Relaxed structures: amorphous SiO2/HfO2 with an oxide layer of 75% Ba and 25% Al

Each slab has the added oxide between SiO2 below and HfO2 above. Learned potentials melted, quenched and relaxed it. DFT then relaxed only its middle, for up to 12 steps.

A slab (Al2Ba6Hf24O105Si24), relaxed in r2SCAN:
161
Lattice="10.5 0 0 0 10.5 0 0 0 29" pbc="T T F"
O 4.412 6.795 5.026
O 7.144 5.593 5.127
O 6.762 8.245 5.166
O 9.366 8.758 5.174
O 7.743 0.365 5.36
O 1.712 7.989 5.356
Si 6.051 6.814 5.541
O 9.973 4.476 5.609
O 1.966 5.513 5.562
Si 2.872 6.86 5.747
Si 7.913 9.271 5.755
O 7.751 3.126 5.905
Si 8.308 4.665 5.931
O 5.55 1.588 6.036
Si 0.274 8.526 5.994
Si 7.18 1.645 6.235
Si 0.908 4.649 6.468
O 0.64 10.018 6.485
O 3.124 0.401 6.587
O 1.903 3.441 6.991
Si 4.538 0.977 7.154
O 5.881 6.712 7.153
O 10.245 7.582 7.194
O 8.402 5.485 7.328
O 3.268 7.054 7.324
O 7.734 9.245 7.403
Si 1.796 0.036 7.456
O 4.245 4.676 7.529
O 7.498 1.3 7.813
O 0.429 5.288 7.9
Si 4.544 6.226 7.911
Si 3.195 3.532 8.003
Si 9.655 6.299 7.979
O 5.365 10.351 8.004
O 4.045 2.17 8.112
O 1.057 1.199 8.351
Si 6.973 10.341 8.362
O 2.264 9.379 8.502
O 2.809 4.015 9.547
O 4.707 6.425 9.456
O 9.33 6.597 9.54
Si 0.632 1.001 9.929
O 7.19 10.255 9.943
O 9.693 0.274 9.985
Si 2.056 9.054 10.059
O 0.775 8.146 10.359
O 1.772 0.029 10.645
O 0.955 5.578 10.646
O 0.629 2.381 10.693
Si 10.451 6.826 10.737
O 3.37 8.374 10.704
Si 2.287 4.727 10.929
Si 4.285 7.041 10.876
Si 8.443 10.487 11.004
O 3.418 5.807 11.585
O 5.636 7.234 11.638
O 8.708 9.123 11.763
O 8.22 1.224 12.001
Ba 7.504 5.276 11.953
Ba 4.298 0.967 12.168
O 2.062 3.748 12.162
O 9.701 6.873 12.159
Si 0.91 2.579 12.355
O 9.897 3.088 12.759
O 1.568 1.311 12.997
Si 8.886 8.116 13.05
O 5.685 9.806 12.959
Al 5.818 8.152 13.217
Si 8.665 2.139 13.326
O 7.465 7.431 13.395
O 7.396 3.165 13.462
O 5.478 4.735 13.478
Al 4.099 5.765 13.678
O 4.941 2.236 14.113
O 4.498 7.373 14.058
O 9.662 8.675 14.271
Si 5.987 3.41 14.368
O 2.717 5.218 14.429
Ba 1.387 9.771 14.564
O 9.045 1.399 14.661
O 0.955 3.299 15.077
Si 1.554 4.754 15.449
O 0.466 5.964 15.52
O 6.225 3.68 15.908
O 8.878 4.083 16.249
Hf 10.156 2.328 16.349
O 0.427 0.527 16.497
Ba 3.792 2.112 16.512
O 2.776 9.821 16.559
Hf 9.305 5.933 16.713
O 7.892 7.375 16.709
Ba 8.366 9.901 16.682
O 2.302 4.529 16.878
Ba 3.26 7.247 17.038
O 8.551 1.872 17.564
Hf 7.332 3.442 17.804
O 5.288 5.713 18.128
O 5.584 8.736 18.107
O 0.096 8.904 18.091
O 5.741 2.292 18.181
O 0.539 2.528 18.198
Hf 1.722 10.24 18.192
O 7.921 5.378 18.3
O 10.485 5.584 18.265
Hf 6.72 7.105 18.401
O 3.292 0.924 18.849
Hf 1.606 4.336 18.852
O 2.788 8.793 19.131
O 2.67 5.986 19.263
O 8.576 0.077 19.483
O 3.3 3.527 19.524
Hf 9.576 1.798 19.671
O 8.409 3.432 19.657
O 8.245 7.457 19.701
Hf 4.572 9.089 19.819
Hf 4.674 2.013 19.852
Hf 4.409 5.325 19.901
Hf 9.744 8.928 19.882
Hf 9.336 5.547 19.957
O 0.536 0.216 20.216
O 5.442 7.23 20.302
O 5.538 0.244 20.403
O 5.668 3.782 20.423
O 0.353 3.962 20.387
O 0.16 7.129 20.442
O 4.406 1.991 22.022
O 9.66 1.989 21.998
O 4.405 5.49 22.02
O 9.659 5.488 21.997
O 4.405 8.989 22.021
O 9.658 8.989 21.998
O 1.688 1.983 22.207
O 6.933 1.992 22.205
O 1.687 5.485 22.204
O 6.932 5.489 22.206
O 1.688 8.985 22.207
O 6.93 8.991 22.208
Hf 0.574 0.234 22.485
Hf 5.818 0.241 22.503
Hf 0.573 3.734 22.483
Hf 5.818 3.74 22.503
Hf 0.573 7.235 22.483
Hf 5.818 7.239 22.503
Hf 3.153 1.984 23.605
Hf 8.41 1.989 23.585
Hf 3.152 5.484 23.602
Hf 8.41 5.488 23.585
Hf 3.153 8.984 23.605
Hf 8.409 8.989 23.585
O 2.005 0.234 24.026
O 4.448 0.238 23.977
O 7.262 0.242 24.02
O 9.701 0.239 23.953
O 2.005 3.734 24.02
O 4.449 3.738 23.979
O 7.264 3.741 24.021
O 9.704 3.736 23.953
O 2.005 7.234 24.021
O 4.449 7.236 23.978
O 7.263 7.239 24.02
O 9.702 7.239 23.952

A slab (Al2Ba6Hf24O105Si24), relaxed in r2SCAN:
161
Lattice="10.5 0 0 0 10.5 0 0 0 29" pbc="T T F"
O 4.008 6.889 5.042
O 0.987 2.714 5.18
O 1.86 5.415 5.168
O 1.375 8.033 5.226
O 0.278 0.039 5.373
O 5.607 4.732 5.412
O 6.736 7.254 5.427
Si 2.464 6.873 5.639
O 9.162 8.438 5.58
Si 5.41 6.345 5.736
O 5.872 1.86 5.763
Si 0.933 4.253 5.802
O 9.908 4.815 5.907
Si 0.179 8.973 5.879
Si 1.073 1.298 6.032
O 6.916 9.828 6.026
Si 6.163 3.413 6.23
O 7.766 3.491 6.248
Si 7.649 8.38 6.218
O 2.594 0.757 6.253
Si 6.219 0.589 6.76
Si 8.824 4.387 7.048
O 1.383 4.031 7.331
O 5.21 6.527 7.335
O 2.664 7.051 7.259
O 4.829 0.07 7.456
O 0.377 8.959 7.478
O 0.527 1.597 7.562
Si 3.307 0.58 7.708
O 5.564 3.476 7.73
O 8.032 5.595 7.728
O 7.77 8.082 7.828
O 7.292 1.156 7.872
Si 3.836 6.4 8.186
O 3.392 2.081 8.331
Si 0.557 3.048 8.31
O 9.531 3.603 8.288
O 3.46 4.846 8.309
Si 4.21 3.451 8.594
O 2.446 10.055 8.67
Si 1.136 9.176 8.909
Si 7.175 0.76 9.45
Si 7.862 5.646 9.365
Si 7.465 8.357 9.358
O 4.048 7.156 9.57
O 6.586 9.723 9.579
O 1.08 3.036 9.833
O 9.299 5.97 9.832
O 1.593 7.904 9.832
O 6.858 6.933 9.862
O 7.112 4.343 9.987
O 0.335 10.089 9.973
O 8.608 0.805 10.219
O 4.581 3.585 10.178
O 6.31 1.782 10.319
O 8.757 8.645 10.294
Si 6.079 3.356 10.738
Si 2.985 7.669 10.701
Si 9.462 10.028 10.764
Si 0.912 3.008 11.493
O 2.688 6.369 11.628
O 3.69 8.797 11.56
Ba 10.382 6.16 11.818
O 10.02 3.679 11.964
O 0.952 1.538 12.092
O 2.149 3.944 12.095
O 6.271 3.459 12.321
O 9.371 10.084 12.372
Ba 5.967 7.439 12.483
Si 2.836 5.236 12.801
Ba 8.527 2.002 12.902
Ba 2.693 0.134 12.979
O 0.88 8.291 13.049
O 4.388 5.149 13.254
O 8.502 7.487 13.364
Al 9.707 8.738 13.465
O 6.031 1.468 14.103
Hf 5.133 3.375 14.149
O 1.919 5.757 14.059
O 6.127 9.251 14.296
O 3.389 2.854 14.579
Hf 1.286 7.554 14.908
Si 5.797 0.143 15.003
O 10.131 8.791 15.183
O 4.2 0.232 15.45
O 2.794 8.613 15.545
O 6.008 3.93 15.852
Ba 7.877 7.882 15.984
Ba 1.834 3.878 16.329
O 6.645 0.223 16.409
O 0.712 6.43 16.427
Si 3.167 9.929 16.408
O 1.872 0.317 16.768
O 3.912 4.885 17.723
Hf 5.657 3.868 17.772
O 4.034 9.529 17.766
O 9.961 1.659 17.951
O 9.014 5.981 17.995
O 9.533 8.957 18.019
O 4.816 1.937 18.084
Hf 5.87 0.132 18.231
Hf 0.22 7.071 18.276
Hf 0.485 10.489 18.289
O 6.557 8.657 18.386
O 6.348 5.657 18.466
O 1.583 8.63 18.562
O 7.398 3.368 18.86
Al 5.94 7.193 19.145
O 2.2 3.338 19.154
O 1.516 5.983 19.199
O 7.431 0.398 19.399
Hf 8.81 2.024 19.514
Hf 3.156 5.094 19.548
O 2.093 0.401 19.571
Hf 8.193 5.294 19.59
Hf 3.153 9.116 19.634
Hf 3.457 1.959 19.657
Hf 8.358 8.901 19.691
O 4.334 7.268 19.881
O 4.634 0.085 20.068
O 9.863 0.112 20.1
O 4.636 3.658 20.129
O 9.615 3.777 20.126
O 9.796 7.356 20.133
O 7.281 7.159 20.248
O 8.625 1.946 21.74
O 8.628 5.447 21.737
O 8.624 8.956 21.737
O 3.374 1.942 21.752
O 3.374 5.441 21.752
O 3.371 8.949 21.752
O 0.656 1.947 21.943
O 5.902 1.944 21.945
O 0.657 5.444 21.939
O 5.902 5.447 21.938
O 0.654 8.948 21.945
O 5.9 8.947 21.939
Hf 4.786 0.195 22.235
Hf 10.04 0.198 22.225
Hf 4.789 3.695 22.232
Hf 10.042 3.694 22.222
Hf 4.788 7.196 22.232
Hf 10.044 7.196 22.221
Hf 2.126 1.943 23.337
Hf 7.38 1.944 23.328
Hf 2.125 5.441 23.335
Hf 7.379 5.447 23.322
Hf 2.124 8.945 23.338
Hf 7.377 8.947 23.324
O 3.422 0.194 23.713
O 8.674 0.198 23.701
O 3.422 3.691 23.708
O 8.673 3.697 23.693
O 3.423 7.194 23.708
O 8.675 7.199 23.69
O 0.978 0.196 23.759
O 6.232 0.193 23.757
O 0.978 3.696 23.759
O 6.233 3.699 23.753
O 0.981 7.193 23.753
O 6.234 7.197 23.752

A slab (Al2Ba6Hf24O105Si24), relaxed in r2SCAN:
161
Lattice="10.5 0 0 0 10.5 0 0 0 30" pbc="T T F"
O 7.545 0.778 5.48
O 10.329 0.141 5.596
O 1.851 8.677 5.707
O 4.796 1.503 5.823
O 2.401 5.958 5.925
O 2.276 0.732 5.973
O 6.737 3.185 5.992
Si 8.825 0.057 6.208
Si 6.364 1.635 6.237
O 4.416 7.71 6.209
O 8.548 8.969 6.203
Si 1.202 10.078 6.301
O 6.147 5.694 6.403
Si 2.773 7.508 6.361
O 2.776 3.269 6.484
Si 3.366 1.736 6.59
O 0.393 4.509 6.939
Si 2.027 4.667 6.893
Si 6.69 4.343 7.104
O 9.346 6.672 7.144
Si 5.548 6.995 7.165
Si 8.456 7.984 7.469
O 8.212 4.478 7.647
O 8.913 0.657 7.74
O 6.854 7.806 7.677
O 6.475 1.238 7.819
Si 9.656 5.201 7.755
O 0.888 9.844 7.891
O 2.497 7.604 7.96
O 3.584 1.217 8.106
O 5.593 3.934 8.246
O 2.55 5.073 8.381
O 4.798 6.534 8.525
Si 7.773 1.135 8.802
O 9.142 8.653 8.773
Si 3.217 6.475 8.871
Si 0.05 9.358 9.194
O 10.115 5.268 9.302
O 7.983 2.513 9.636
Si 3.747 1.141 9.723
Si 5.468 3.551 9.818
O 0.826 8.184 9.908
O 7.781 0.087 10.1
O 5.173 1.93 10.079
O 10.424 0.126 10.168
O 4.054 4.263 10.289
O 2.856 6.683 10.443
O 3.646 10.148 10.352
O 2.645 2.038 10.51
O 6.636 4.208 10.704
Si 10.435 4.952 10.85
O 1.241 4.003 10.876
Si 9.114 0.323 11.091
Si 2.795 3.572 11.101
Si 1.518 7.411 11.093
Si 7.962 3.113 11.317
O 9.126 4.312 11.529
O 0.463 6.309 11.637
O 9.115 1.781 11.726
Si 3.496 9.418 11.901
O 4.771 8.473 12.047
O 2.11 8.5 12.13
O 9.143 9.632 12.186
Ba 5.025 5.933 12.333
Ba 6.168 0.203 12.453
O 7.018 2.755 12.625
O 3.155 3.686 12.638
O 3.454 0.137 12.941
Ba 1.49 1.739 13.225
Si 9.122 9.568 13.847
O 7.582 9.732 14.247
O 9.981 0.422 14.308
O 9.795 8.312 14.573
O 5.058 5.608 14.84
Ba 6.304 3.054 15.1
Si 9.689 1.243 15.733
O 8.411 2.159 15.729
O 0.561 2.18 15.809
O 4.822 8.129 15.832
Si 4.757 6.505 16.128
Ba 1.351 8.421 16.144
Ba 7.674 8.283 16.318
Al 4.622 9.566 16.809
O 9.815 0.049 16.856
O 3.326 6.319 16.908
O 3.032 10.277 16.88
O 6.105 10.46 16.911
Al 1.338 2.709 17.247
O 2.82 3.55 17.188
O 5.985 6.203 17.184
Hf 2.735 5.121 18.423
O 1.19 1.411 18.486
O 0.699 3.91 18.482
O 0.978 6.482 18.5
O 8.285 6.656 18.624
O 4.612 9.181 18.609
O 4.57 1.338 18.741
O 8.102 1.351 18.7
O 8.149 4.125 18.688
O 1.093 9.307 18.721
O 8.106 9.342 18.696
O 4.702 4.419 18.841
Hf 9.798 0.149 18.915
Hf 2.856 0.164 18.919
Hf 6.401 0.25 18.917
Hf 6.534 5.368 18.929
Hf 9.829 5.423 19.119
O 3.056 6.875 19.907
Hf 1.212 7.904 20.132
Hf 8.097 2.743 20.21
Hf 4.567 2.823 20.17
O 6.266 6.922 20.178
Hf 8.158 8.046 20.206
Hf 1.109 2.743 20.256
Hf 4.602 8.076 20.273
O 9.906 1.623 20.386
O 6.326 1.723 20.426
O 2.802 1.627 20.456
O 2.687 4.175 20.477
O 9.932 6.881 20.528
O 2.881 9.383 20.637
O 6.359 9.447 20.638
O 9.813 9.403 20.624
O 6.441 4.193 20.685
O 9.876 4.168 20.706
O 1.104 3.029 22.321
O 4.605 3.029 22.318
O 8.107 3.031 22.316
O 1.097 8.281 22.314
O 4.606 8.279 22.314
O 8.116 8.281 22.314
O 1.104 0.308 22.508
O 4.605 0.304 22.509
O 8.107 0.307 22.505
O 1.103 5.555 22.51
O 4.604 5.554 22.51
O 8.105 5.557 22.505
Hf 2.852 4.44 22.803
Hf 6.355 4.441 22.8
Hf 9.853 4.438 22.801
Hf 2.852 9.693 22.797
Hf 6.358 9.692 22.795
Hf 9.855 9.689 22.799
Hf 1.104 1.774 23.903
Hf 4.606 1.776 23.9
Hf 8.107 1.774 23.899
Hf 1.102 7.028 23.898
Hf 4.605 7.027 23.897
Hf 8.107 7.027 23.896
O 2.854 0.628 24.324
O 6.356 0.627 24.323
O 9.855 0.624 24.326
O 2.855 3.069 24.276
O 6.357 3.069 24.271
O 9.851 3.067 24.275
O 2.853 5.88 24.325
O 6.355 5.879 24.324
O 9.852 5.875 24.326
O 2.851 8.32 24.265
O 6.357 8.319 24.265
O 9.855 8.318 24.276

A slab (Al2Ba6Hf24O105Si24), relaxed in r2SCAN:
161
Lattice="10.5 0 0 0 10.5 0 0 0 29" pbc="T T F"
O 3.939 5.173 5.208
O 6.318 6.711 5.186
O 1.421 1.264 5.439
O 8.316 8.392 5.364
O 9.181 1.003 5.506
O 1.202 4.577 5.504
O 3.978 0.631 5.64
O 0.269 9.429 5.64
O 8.992 4.563 5.702
O 10.44 6.802 5.712
O 5.67 9.144 5.672
O 6.534 1.057 5.864
Si 5.37 5.598 5.877
Si 6.825 8.054 5.947
Si 0.126 0.5 6.023
O 6.305 4.277 6.034
Si 2.709 4.539 6.096
Si 9.786 8.22 6.07
Si 10.389 5.257 6.185
Si 5.329 0.082 6.315
Si 2.78 1.459 6.309
O 3.137 3.019 6.393
Si 7.97 1.132 6.587
Si 7.769 4.099 6.692
O 8.038 2.604 7.222
O 4.993 6.322 7.278
O 2.613 5.385 7.48
O 0.086 0.824 7.635
O 7.034 8.044 7.576
O 9.595 8.329 7.686
O 8.042 10.459 7.699
O 2.591 0.856 7.809
O 10.423 5.112 7.819
O 5.168 0.045 7.938
O 7.86 4.992 8.042
Si 3.793 6.082 8.321
Si 8.206 8.943 8.264
Si 1.27 0.757 8.736
Si 9.235 4.966 8.911
O 3.297 7.438 9.018
O 4.449 5.1 9.432
Si 5.135 0.191 9.538
O 1.326 9.888 9.594
O 9.481 3.613 9.708
O 0.947 1.93 9.805
O 8.339 8.859 9.841
O 6.68 0.35 9.934
O 9.089 6.104 10.056
O 4.457 1.531 10.2
O 4.564 9.339 10.309
Si 3.669 7.969 10.492
O 8.961 1.4 10.729
Si 10.172 2.513 10.66
Si 5.13 5.311 10.884
O 6.711 5.534 11.003
Si 7.524 0.9 11.187
Si 1.31 9.533 11.18
O 4.485 6.801 11.329
O 2.346 8.286 11.346
Si 8.755 8.855 11.39
Si 8.234 5.946 11.457
Si 4.868 2.275 11.617
O 4.764 3.9 11.627
O 10.331 9.046 11.638
O 6.463 1.885 11.959
O 8.181 7.498 12.038
O 1.791 0.271 12.064
O 0.058 2.931 12.134
O 7.875 10.065 12.08
O 8.864 4.984 12.509
O 3.972 1.653 12.792
Ba 5.747 8.738 13.199
Si 2.735 0.674 13.361
Al 9.868 3.877 13.459
O 3.391 9.795 13.888
O 6.587 6.728 14.427
O 1.919 1.419 14.488
O 8.783 3.22 14.734
O 0.455 4.505 14.675
O 8.045 9.175 14.9
Ba 6.237 2.587 15.217
O 4.451 4.584 15.172
Al 7.975 7.45 15.235
O 9.324 6.424 15.343
O 5.598 10.425 15.263
O 4.052 7.571 15.574
Ba 10.31 0.313 15.694
Hf 5.392 6.036 15.909
Ba 1.295 7.038 15.885
Hf 3.848 9.487 15.95
Ba 2.415 3.33 16.107
Hf 9.337 4.644 16.141
O 7.099 4.804 16.611
O 2.059 9.6 16.595
Hf 6.949 9.761 16.553
O 7.884 0.995 16.802
O 7.255 7.686 16.851
O 0.498 4.886 17.242
O 4.646 2.116 17.306
O 9.95 8.672 17.288
O 5.107 9.277 17.587
O 10.11 2.15 17.783
O 4.974 5.634 17.951
O 8.844 5.713 18.237
Hf 8.682 7.847 18.515
Hf 6.92 5.044 18.629
O 2.029 6.601 18.614
Hf 8.436 1.449 18.669
O 7.566 9.742 18.748
O 2.437 1.377 18.942
O 7.345 3.092 18.914
Hf 4.315 1.987 19.153
Hf 0.336 5.478 19.196
Ba 1.713 9.17 19.204
O 2.007 4.103 19.366
Hf 3.567 5.611 19.419
O 6.92 7.125 19.407
Hf 0.789 2.321 19.491
Hf 5.768 8.841 19.474
O 4.844 0.202 19.918
O 9.946 0.674 19.879
O 4.643 3.881 19.912
O 10.072 7.323 19.892
O 9.961 3.816 19.979
O 4.308 7.462 19.967
O 0.753 2.085 21.584
O 6.004 2.086 21.586
O 0.754 5.595 21.581
O 6.004 5.591 21.585
O 0.755 9.092 21.583
O 6.004 9.092 21.585
O 3.476 2.095 21.779
O 8.726 2.096 21.779
O 3.477 5.595 21.78
O 8.725 5.595 21.778
O 3.476 9.094 21.778
O 8.728 9.093 21.779
Hf 4.592 0.344 22.068
Hf 9.842 0.345 22.066
Hf 4.591 3.845 22.072
Hf 9.839 3.846 22.068
Hf 4.591 7.346 22.069
Hf 9.842 7.345 22.066
Hf 2.006 2.092 23.168
Hf 7.256 2.092 23.17
Hf 2.005 5.594 23.168
Hf 7.256 5.594 23.17
Hf 2.006 9.093 23.168
Hf 7.258 9.093 23.169
O 0.712 0.344 23.54
O 5.964 0.345 23.541
O 0.713 3.846 23.537
O 5.963 3.844 23.543
O 0.712 7.346 23.54
O 5.963 7.348 23.541
O 3.153 0.344 23.592
O 8.404 0.343 23.592
O 3.154 3.844 23.596
O 8.404 3.845 23.595
O 3.154 7.344 23.593
O 8.405 7.342 23.594

A slab (Al2Ba6Hf24O105Si24), relaxed in r2SCAN:
161
Lattice="10.5 0 0 0 10.5 0 0 0 30" pbc="T T F"
O 1.486 5.811 5.413
O 1.448 0.438 5.706
O 2.027 2.975 5.669
O 0.643 8.482 5.769
O 9.312 0.175 6.087
O 3.98 1.221 6.084
Si 1.259 4.335 6.126
O 6.756 0.891 6.249
O 10.128 4.132 6.165
Si 1.515 7.2 6.322
O 5.111 9.277 6.33
Si 0.287 9.986 6.328
Si 2.407 1.551 6.402
O 3.102 7.544 6.535
Si 5.26 0.381 6.655
Si 8.188 0.898 7.061
Si 4.492 8.036 7.213
O 7.865 5.227 7.342
O 8.543 2.497 7.388
Si 9.067 4.085 7.421
O 5.612 6.841 7.409
O 1.867 4.511 7.629
O 0.76 6.857 7.728
O 2.063 1.444 8.033
O 0.387 9.993 7.952
Si 6.961 6.324 8.208
O 5.217 0.581 8.255
O 8.077 10.421 8.407
Si 0.943 5.465 8.549
O 7.754 7.709 8.64
O 10.018 4.666 8.672
O 4.125 8.691 8.67
Si 0.948 0.635 8.953
O 6.442 5.317 9.426
Si 7.755 9.165 9.357
Si 4.861 9.972 9.363
O 10.329 1.704 9.562
O 1.578 5.689 9.991
O 6.241 9.298 9.959
O 8.123 3.288 10.211
O 1.583 10.343 10.194
O 5.583 2.726 10.337
Si 6.637 3.946 10.41
O 4.214 0.355 10.499
O 8.866 9.165 10.509
Si 9.392 2.368 10.747
Si 4.424 1.869 11.219
O 1.484 7.918 11.197
Ba 4.652 6.999 11.317
O 3.115 2.706 11.383
Si 1.46 6.317 11.508
O 8.753 1.111 11.59
Si 1.555 9.495 11.592
O 10.191 3.294 11.802
O 6.343 4.707 11.813
Si 9.114 10.04 11.86
O 0.059 5.867 12.194
O 0.145 9.888 12.32
O 2.735 5.882 12.354
O 2.845 9.698 12.495
O 4.971 1.339 12.686
Si 10.055 4.503 12.931
O 7.028 6.932 12.858
O 5.49 8.931 12.975
O 8.087 9.481 12.954
Si 6.973 5.324 13.209
Al 4.337 10.263 13.232
O 8.469 4.7 13.256
Si 6.943 8.454 13.501
Ba 2.806 3.476 13.755
O 0.295 4.102 14.273
O 6.075 4.808 14.396
Ba 7.651 2.495 14.776
O 4.127 10.302 14.949
O 1.791 1.291 15.075
O 7.185 8.389 15.064
Si 3.076 0.64 15.851
O 9.859 9.743 15.975
O 7.075 0.373 16.132
O 9.778 2.279 16.108
Al 8.168 9.428 16.103
O 1.989 5.036 16.326
Hf 0.347 4.006 16.582
Hf 0.444 0.771 16.71
O 3.858 1.814 16.666
O 9.563 5.558 16.709
Ba 4.773 4.836 16.849
O 2.283 10.115 16.859
Ba 1.241 7.504 17.049
Ba 5.287 8.639 17.148
O 6.926 2.746 17.351
O 6.728 6.295 17.481
Si 6.841 1.152 17.557
O 1.423 2.448 17.637
O 7.813 8.816 17.668
Hf 8.36 5.832 18.281
O 3.686 7.105 18.344
O 5.586 0.544 18.394
O 8.265 0.902 18.412
Hf 3.131 1.996 18.662
O 9.933 4 18.721
O 0.187 10.489 18.782
O 4.269 3.588 18.929
O 9.537 7.412 18.952
Hf 8.73 9.508 19.267
Hf 8.33 2.72 19.422
O 3.129 0.197 19.562
O 7.278 4.485 19.562
O 1.675 2.184 20.247
O 1.693 5.757 20.17
Hf 3.483 7.162 20.244
O 1.822 8.446 20.247
O 7.126 9.687 20.294
Hf 1.318 0.027 20.424
O 6.78 2.054 20.413
Hf 5.416 0.199 20.476
Hf 5.521 3.745 20.488
Hf 0.598 3.89 20.472
Hf 0.235 7.175 20.579
O 9.619 2.375 20.883
O 4.465 8.889 20.913
O 4.407 2.02 20.987
O 4.484 5.515 20.953
O 9.727 5.458 21.001
O 9.911 9.101 20.958
O 0.463 0.284 22.597
O 5.716 0.275 22.609
O 0.464 3.782 22.6
O 5.72 3.777 22.606
O 0.467 7.279 22.601
O 5.72 7.27 22.612
O 3.189 0.27 22.793
O 8.435 0.285 22.8
O 3.189 3.77 22.794
O 8.437 3.787 22.805
O 3.193 7.269 22.8
O 8.438 7.282 22.804
Hf 4.305 2.022 23.086
Hf 9.551 2.034 23.085
Hf 4.307 5.518 23.09
Hf 9.553 5.534 23.09
Hf 4.306 9.021 23.091
Hf 9.55 9.034 23.084
Hf 1.716 0.273 24.181
Hf 6.967 0.28 24.194
Hf 1.717 3.77 24.184
Hf 6.966 3.78 24.196
Hf 1.718 7.271 24.185
Hf 6.968 7.277 24.198
O 0.423 2.03 24.557
O 2.865 2.019 24.607
O 5.673 2.03 24.563
O 8.116 2.031 24.616
O 0.421 5.528 24.563
O 2.862 5.517 24.608
O 5.67 5.522 24.571
O 8.115 5.534 24.622
O 0.42 9.034 24.555
O 2.861 9.02 24.608
O 5.67 9.027 24.57
O 8.112 9.031 24.613

A slab (Al2Ba6Hf24O105Si24), relaxed in r2SCAN:
161
Lattice="10.5 0 0 0 10.5 0 0 0 30" pbc="T T F"
O 3.78 10.468 5.475
O 1.109 0.936 5.554
O 6.567 9.819 5.734
O 9.047 0.356 5.765
O 8.426 7.992 5.892
Si 2.573 0.771 6.235
Si 8.095 9.594 6.266
Si 10.237 1.318 6.389
O 10.096 2.97 6.399
O 6.473 6.124 6.391
Si 5.128 10.182 6.399
O 3.135 2.263 6.573
O 8.878 5.301 6.638
Si 7.968 6.648 6.748
O 5.051 3.951 6.919
O 5.435 1.147 7.081
O 4.681 8.892 7.284
Si 4.541 2.48 7.369
Si 9.962 4.317 7.361
Si 5.628 5.337 7.542
O 0.673 5.413 7.641
O 2.347 10.496 7.67
O 10.433 0.871 7.944
O 8.275 9.634 7.879
O 4.578 6.407 8.149
O 2.32 7.533 8.059
O 7.896 7.128 8.317
Si 3.906 7.888 8.298
Si 0.96 6.769 8.535
O 10.276 7.886 8.522
O 6.603 4.826 8.74
Si 1.273 0.52 8.775
O 9.624 3.639 8.808
Si 8.754 8.41 8.831
O 4.354 2.448 8.976
O 1.858 1.86 9.501
O 4.147 8.455 9.794
Si 3.163 2.642 10.021
O 0.988 10.001 9.993
O 1.135 6.251 10.066
O 2.745 4.168 10.323
O 8.423 8.864 10.302
O 6.389 0.978 10.419
Si 9.339 3.762 10.397
Si 6.77 5.063 10.358
O 8.39 5.013 10.636
O 6.428 6.574 10.893
Si 1.5 4.991 10.982
O 8.639 2.444 11.065
O 0.261 3.952 11.179
O 5.953 3.979 11.152
O 3.853 2.073 11.393
Si 3.958 8.711 11.362
Si 5.161 1.111 11.509
Si 7.493 1.43 11.565
Si 1.117 9.711 11.616
O 2.385 8.634 11.755
O 4.501 10.18 11.795
Si 8.666 9.132 11.864
O 10.25 8.951 12.117
O 8.361 0.21 12.198
O 2.118 5.452 12.416
Si 6.356 7.154 12.409
O 4.8 7.771 12.383
O 1.431 0.436 12.559
O 7.552 8.252 12.646
O 6.218 1.672 12.673
O 10.204 6.298 12.972
Ba 4.461 4.305 13.051
O 6.338 6.077 13.588
Si 1.147 6.006 13.669
Ba 0.05 1.947 14.05
O 8.256 3.999 14.156
Al 9.471 5.232 14.158
O 0.657 4.66 14.542
Ba 2.959 9.327 14.521
O 1.827 7.098 14.574
Hf 7.119 5.18 15.407
O 8.787 6.234 15.438
O 5.405 9.85 15.611
O 2.151 2.049 15.716
O 4.905 4.598 15.673
O 0.536 10.46 15.817
Ba 5.361 1.853 16.431
Si 1.636 0.804 16.631
O 6.251 6.797 16.558
Al 4.739 5.908 16.794
Ba 10.344 7.696 16.815
O 7.307 3.869 16.898
O 3.71 7.362 16.86
Hf 5.496 8.636 17.037
O 2.927 10.348 16.991
Ba 2.308 3.799 17.706
O 1.336 1.362 18.173
O 6.798 9.368 18.337
O 9.364 5.137 18.517
O 4.373 5.508 18.482
O 6.764 1.793 18.605
O 9.514 9.361 18.617
O 4.056 1.824 18.707
O 9.321 1.931 18.683
Hf 8.12 3.577 18.692
O 1.432 6.102 18.799
O 4.325 8.994 18.781
Hf 3.031 7.243 18.875
Hf 2.885 0.139 19.101
Hf 8.097 0.264 19.102
O 1.734 8.764 19.075
O 1.251 3.65 19.983
O 6.618 3.941 19.966
Hf 0.001 5.328 20.12
Hf 0.229 1.996 20.211
Hf 5.383 2.043 20.207
O 6.45 7.159 20.203
Hf 0.11 9.105 20.245
Hf 5.375 5.459 20.316
Hf 5.696 8.993 20.319
O 1.416 0.343 20.507
O 6.742 0.188 20.603
O 4.187 0.199 20.724
O 9.292 3.647 20.708
O 3.871 7.095 20.691
O 9.869 7.237 20.654
O 9.358 0.244 20.751
O 4.24 3.7 20.779
O 0.043 1.956 22.373
O 5.296 1.956 22.379
O 0.047 5.452 22.371
O 5.296 5.457 22.379
O 0.045 8.953 22.373
O 5.299 8.953 22.377
O 2.771 1.958 22.575
O 8.017 1.957 22.567
O 2.769 5.459 22.573
O 8.019 5.459 22.566
O 2.768 8.96 22.575
O 8.02 8.957 22.567
Hf 3.885 0.208 22.866
Hf 9.134 0.208 22.855
Hf 3.885 3.71 22.864
Hf 9.133 3.707 22.853
Hf 3.883 7.21 22.865
Hf 9.135 7.208 22.854
Hf 1.297 1.957 23.959
Hf 6.551 1.955 23.961
Hf 1.297 5.455 23.959
Hf 6.552 5.458 23.96
Hf 1.296 8.956 23.961
Hf 6.553 8.954 23.961
O 0.004 0.207 24.328
O 5.258 0.206 24.336
O 0.004 3.708 24.327
O 5.257 3.71 24.336
O 0.003 7.207 24.328
O 5.257 7.212 24.335
O 2.444 0.208 24.39
O 7.7 0.206 24.382
O 2.445 3.708 24.387
O 7.698 3.708 24.379
O 2.443 7.208 24.388
O 7.7 7.206 24.384
